Relaxed structures: C2/m CuNbO3(021) on P63mc PbI2(0001) [4H polytype]

1 cell of CuNbO3(021) on 4 of PbI2(0001), with [100] along [11-20]; the film is strained by +0.7% and −3.9% in the plane and +2.5% along its normal. The learned potential PET-MAD placed the film on the substrate, for up to three pairs of terminations. DFT then relaxed up to 6 Å on each side of the interface, with the rest of the substrate held and the rest of the film rigid, and the same atoms of each slab alone.

The interface (28 Cu, 32 I, 28 Nb, 84 O and 16 Pb atoms), relaxed in r2SCAN+rVV10:
188
Lattice="9.1394 0 0 -4.5697 7.915 0 0 0 67.2" pbc="T T F"
I -0.002 2.634 7.418
I 4.567 2.634 7.418
I -2.287 6.591 7.418
I 2.283 6.591 7.418
Pb 2.284 1.314 9.303
Pb 6.854 1.314 9.303
Pb -0.001 5.272 9.303
Pb 4.569 5.272 9.303
I 2.281 3.953 11.18
I 6.851 3.953 11.18
I -0.004 7.91 11.18
I 4.566 7.91 11.18
I 2.285 1.319 14.509
I 6.855 1.319 14.509
I 0 5.277 14.509
I 4.57 5.277 14.509
Pb 0 2.638 16.391
Pb 4.57 2.638 16.391
Pb -2.285 6.596 16.391
Pb 2.285 6.596 16.391
I 0 0 18.272
I 4.57 0 18.272
I -2.285 3.957 18.272
I 2.285 3.957 18.272
I 0 2.638 21.57
I 4.57 2.638 21.57
I -2.285 6.596 21.57
I 2.285 6.596 21.57
Pb 2.285 1.319 23.452
Pb 6.855 1.319 23.452
Pb 0 5.277 23.452
Pb 4.57 5.277 23.452
I 0 0 25.333
I 4.57 0 25.333
I -2.285 3.957 25.333
I 2.285 3.957 25.333
I 6.905 1.377 28.615
I 2.246 1.243 28.698
I -0.072 5.324 28.715
I 4.659 5.33 28.673
Pb 0.009 2.668 30.547
Pb 4.573 2.661 30.46
Pb 2.325 6.62 30.467
Pb -2.294 6.616 30.723
I 2.362 4.038 32.333
I 6.793 3.857 32.405
I 4.686 0.051 32.453
I 9.041 0.054 32.475
O -2.268 6.651 34.537
O 0.04 4.444 34.792
Cu -0.976 7.82 35.211
O 2.452 2.77 35.347
Cu 1.083 5.827 35.375
O 4.92 4.328 35.567
O 4.786 1.24 35.874
Nb -3.214 5.9 35.88
O 7.489 2.062 36.009
O 2.099 7.126 36.11
Nb -0.662 3.634 36.236
Nb 3.814 2.889 36.395
O -4.122 7.189 36.779
Nb 6.422 0.732 37.029
O -1.794 5.048 36.983
Cu 1.748 0.428 37.325
O 0.585 3.361 37.514
Cu -0.689 6.482 37.529
O 3.161 4.334 37.762
O 2.884 1.752 37.906
O 5.394 2.363 38.126
O 0.464 7.746 38.248
O 7.618 0.738 38.633
Cu 4.119 5.613 38.708
Nb 1.863 3.532 39.027
Cu 6.235 3.675 39.064
Nb 4.25 1.218 39.445
O 5.089 6.954 39.567
O 0.838 1.969 39.701
O -1.932 4.921 39.921
O 1.072 4.894 39.91
O -1.502 7.816 40.067
Nb 8.732 0.7 40.166
O 3.301 2.874 40.174
Cu 2.153 6.139 40.623
Nb -2.549 6.354 40.815
O 5.409 1.248 40.914
Cu 4.226 4.234 41.003
O -1.208 2.092 41.418
O 3.042 7.456 41.504
O 0.9 0.156 41.857
O 5.151 5.521 41.946
Cu -0.279 3.378 42.362
O -1.466 6.369 42.449
Nb 6.493 1.258 42.545
Cu 1.779 1.473 42.746
Nb 4.287 6.889 43.147
O 0.646 4.739 43.189
O 0.88 7.689 43.263
O 5.799 2.669 43.414
O 2.779 2.676 43.614
O 7.936 0.615 43.833
O 3.138 5.573 43.762
Nb -0.276 6.38 43.872
Cu 6.789 3.88 44.282
Nb 2.087 4.094 44.474
O -3.665 6.903 44.573
Cu -0.278 1.974 44.662
O -1.142 7.748 45.078
O -1.462 5.197 45.163
O 0.966 5.811 45.516
O 0.648 3.261 45.605
Cu 4.356 1.119 46.021
O 3.169 4.11 46.108
Nb -2.58 6.913 46.204
Cu 1.845 7.128 46.406
O 5.282 2.479 46.848
Nb -0.217 4.629 46.806
O 5.516 5.43 46.922
O 1.295 0.409 47.073
O 7.415 0.417 47.273
O -1.366 3.314 47.421
Nb 4.359 4.12 47.532
O -1.137 6.27 47.492
Cu 2.285 1.62 47.941
Nb 6.723 1.835 48.133
O 0.971 4.644 48.232
Cu -0.212 7.63 48.321
O 3.494 5.488 48.737
O 3.174 2.937 48.822
O 5.601 3.552 49.175
O 5.283 1.002 49.264
Cu 4.422 6.774 49.68
O 7.805 1.85 49.767
Nb 2.055 4.653 49.863
Cu -2.659 4.869 50.065
O 0.778 0.22 50.507
Nb 4.418 2.369 50.465
O 1.012 3.17 50.581
O 1.361 6.064 50.732
O -1.659 6.072 50.932
O 3.27 1.054 51.081
Nb -0.144 1.861 51.191
O 3.498 4.011 51.152
Cu 2.351 7.275 51.6
Nb -2.351 7.49 51.792
O 5.607 2.384 51.892
Cu 4.423 5.37 51.98
O -1.01 3.228 52.396
O 7.809 0.678 52.482
O 1.097 1.292 52.834
O -3.791 6.657 52.924
Cu -0.081 4.514 53.339
O -1.268 7.506 53.426
Nb 6.691 2.394 53.522
Cu 1.977 2.609 53.724
Nb 9.054 0.11 54.124
O 5.648 0.911 54.24
O 0.844 5.875 54.166
O 6.047 3.826 54.402
O 3.044 3.809 54.537
O 3.278 6.747 54.625
O -0.968 1.797 54.752
Nb -0.12 7.541 54.894
Cu -2.13 5.097 55.245
Nb 2.227 5.2 55.355
O 1.036 0.121 55.673
Cu -0.018 3.083 55.715
O 3.642 1.016 56.039
O -1.297 6.413 56.189
O 1.221 6.997 56.454
O 0.924 4.424 56.611
Cu 4.76 2.323 56.736
O 3.496 5.464 56.857
Cu 6.95 0.419 56.985
Nb 2.235 0.142 57.252
O 5.875 3.749 57.305
O -0.908 1.628 57.506
Nb 0.265 5.89 57.968
Nb 4.778 5.168 58.09
O 2.004 1.68 58.15
O -3.393 6.75 58.319
Nb 7.271 2.88 58.414
O -0.7 7.548 58.456
O -0.9 4.456 58.77
Cu 3.052 2.974 58.882
Cu 5.097 0.951 59.027
O 1.578 5.929 59.072
O 4.081 4.357 59.534
O 6.38 2.074 59.769

The strained slab of C2/m CuNbO3(021) alone (28 Cu, 28 Nb and 84 O atoms), relaxed in r2SCAN+rVV10:
140
Lattice="9.1394 0 0 -4.5697 7.915 0 0 0 38.4" pbc="T T F"
O -2.239 6.654 6.602
O 0.032 4.422 6.826
O 2.495 2.816 7.343
Cu -0.997 7.806 7.346
Cu 1.073 5.782 7.47
O 4.99 4.297 7.603
O 4.792 1.212 7.907
Nb -3.168 5.874 7.939
O 7.494 2.03 8.048
O 2.098 7.09 8.179
Nb -0.646 3.596 8.27
Nb 3.837 2.881 8.412
O -4.097 7.141 8.852
O -1.758 5.014 9.045
Nb 6.433 0.709 9.081
Cu 1.756 0.41 9.389
O 0.621 3.32 9.528
Cu -0.648 6.428 9.615
O 3.187 4.323 9.784
O 2.899 1.746 9.931
O 5.413 2.341 10.165
O 0.476 7.731 10.305
O 7.635 0.723 10.671
Cu 4.136 5.608 10.733
Nb 1.885 3.527 11.048
Cu 6.248 3.661 11.1
Nb 4.258 1.213 11.484
O 5.096 6.949 11.61
O 0.848 1.97 11.735
O 1.087 4.904 11.902
O -1.927 4.914 11.958
O -1.498 7.812 12.102
Nb -0.392 0.698 12.21
O 3.307 2.869 12.212
Cu 2.16 6.133 12.661
Nb -2.542 6.348 12.853
O 5.415 1.242 12.952
Cu 4.232 4.228 13.041
O -1.201 2.086 13.456
O 3.048 7.45 13.542
O 0.906 0.15 13.895
O 5.158 5.515 13.984
Cu -0.273 3.372 14.4
O -1.46 6.364 14.487
Nb 6.5 1.252 14.583
Cu 1.786 1.467 14.784
O 0.653 4.733 15.227
Nb 4.293 6.883 15.185
O 0.887 7.684 15.301
O 5.805 2.663 15.452
O 2.785 2.67 15.652
O 3.144 5.567 15.8
O 7.943 0.609 15.871
Nb -0.27 6.374 15.91
Cu 6.795 3.874 16.32
Nb 2.093 4.088 16.512
O -3.658 6.897 16.611
Cu -0.272 1.968 16.7
O -1.135 7.742 17.115
O -1.456 5.191 17.201
O 0.654 3.255 17.643
O 0.972 5.805 17.554
Cu 4.363 1.113 18.059
O 3.176 4.104 18.146
Nb -2.574 6.907 18.242
Cu 1.851 7.122 18.443
Nb -0.211 4.623 18.844
O 5.288 2.473 18.886
O 5.522 5.424 18.96
O 1.302 0.403 19.111
O 7.421 0.411 19.311
O -1.36 3.308 19.459
O -1.131 6.264 19.53
Nb 4.366 4.114 19.57
Cu 2.292 1.614 19.979
Nb 6.729 1.829 20.171
O 0.977 4.638 20.27
Cu -0.206 7.624 20.359
O 3.5 5.482 20.774
O 3.18 2.931 20.86
O 5.607 3.546 21.213
O 5.289 0.996 21.302
Cu 4.429 6.768 21.718
O 7.812 1.844 21.805
Nb 2.062 4.647 21.901
Cu -2.652 4.863 22.102
O 0.784 0.214 22.545
Nb 4.425 2.364 22.503
O 1.018 3.164 22.619
O 1.367 6.059 22.77
O -1.653 6.066 22.97
O 3.276 1.048 23.118
Nb -0.138 1.855 23.229
O 3.505 4.005 23.189
Cu 2.357 7.269 23.638
Nb -2.345 7.484 23.83
O 5.613 2.378 23.929
Cu 4.43 5.364 24.018
O -1.004 3.223 24.434
O 7.816 0.672 24.52
O 1.104 1.286 24.872
O -3.784 6.651 24.962
Cu -0.075 4.508 25.377
O -1.262 7.5 25.464
Nb 6.697 2.388 25.56
Cu 1.983 2.603 25.762
Nb 9.06 0.104 26.162
O 0.85 5.869 26.204
O 5.654 0.905 26.278
O 6.053 3.82 26.44
O 3.051 3.803 26.575
O 3.284 6.741 26.663
O -0.962 1.791 26.79
Nb -0.113 7.535 26.932
Cu -2.124 5.091 27.282
Nb 2.233 5.194 27.393
O 1.043 0.115 27.711
Cu -0.012 3.077 27.753
O 3.648 1.01 28.077
O -1.291 6.407 28.227
O 1.227 6.991 28.492
O 0.931 4.418 28.649
Cu 4.767 2.317 28.774
O 3.503 5.458 28.895
Cu 6.957 0.413 29.023
Nb 2.241 0.136 29.29
O 5.882 3.743 29.343
O -0.901 1.622 29.544
Nb 0.272 5.884 30.006
Nb 4.785 5.162 30.128
O 2.011 1.674 30.188
O -3.387 6.744 30.357
Nb 7.277 2.874 30.452
O -0.694 7.542 30.494
O -0.894 4.45 30.808
Cu 3.059 2.968 30.92
Cu 5.103 0.945 31.065
O 1.584 5.923 31.11
O 4.088 4.351 31.572
O 6.386 2.068 31.807
